Relaxed structures from a DFT study of the gas-phase ligand exchange Rh(acac)(cod) + Si2H6 → RhH(cod) + CH3C(O)CHC(CH3)OSiH2SiH3; acac: acetylacetonate, cod: 1,5-cyclooctadiene

They can include metastable forms and fragments. Learned potentials proposed many of the starting structures.

The products' complex (13 C, 25 H, 2 O, 1 Rh and 2 Si atoms, singlet), relaxed in ωB97X-D3(BJ):
43
pbc="F F F"
Rh -0.746 1.603 0.562
C 1.002 0.159 -4.4
H 1.215 -0.514 -5.241
H 1.772 0.945 -4.356
H 0.035 0.66 -4.568
C 0.965 -0.568 -3.086
O 0.736 0.235 -2.032
C 1.179 -1.903 -2.98
H 1.37 -2.449 -3.906
C 1.208 -2.682 -1.73
C 1.447 -4.171 -1.901
H 0.656 -4.609 -2.531
H 2.406 -4.345 -2.415
H 1.457 -4.665 -0.92
O 1.064 -2.2 -0.615
C 1.256 0.518 1.213
H 1.698 0.294 0.238
C 1.267 1.821 1.637
H 1.771 2.552 0.994
C 0.838 2.334 2.996
H 1.7 2.337 3.688
H 0.554 3.393 2.875
C -0.343 1.575 3.635
H 0.01 0.669 4.145
H -0.773 2.212 4.423
C -1.455 1.219 2.658
H -2.353 1.843 2.713
C -1.571 0.034 1.959
H -2.555 -0.213 1.545
C -0.579 -1.104 1.953
H -0.712 -1.663 1.016
H -0.831 -1.803 2.772
C 0.898 -0.688 2.058
H 1.503 -1.533 1.703
H 1.185 -0.506 3.103
Si -2.915 2 -0.207
H -3.803 2.261 0.973
H -3.588 0.88 -0.935
H -3.036 3.198 -1.089
Si -0.821 0.498 -1.402
H -1.394 -0.86 -1.19
H -0.142 2.164 -0.8
H -1.575 1.071 -2.556
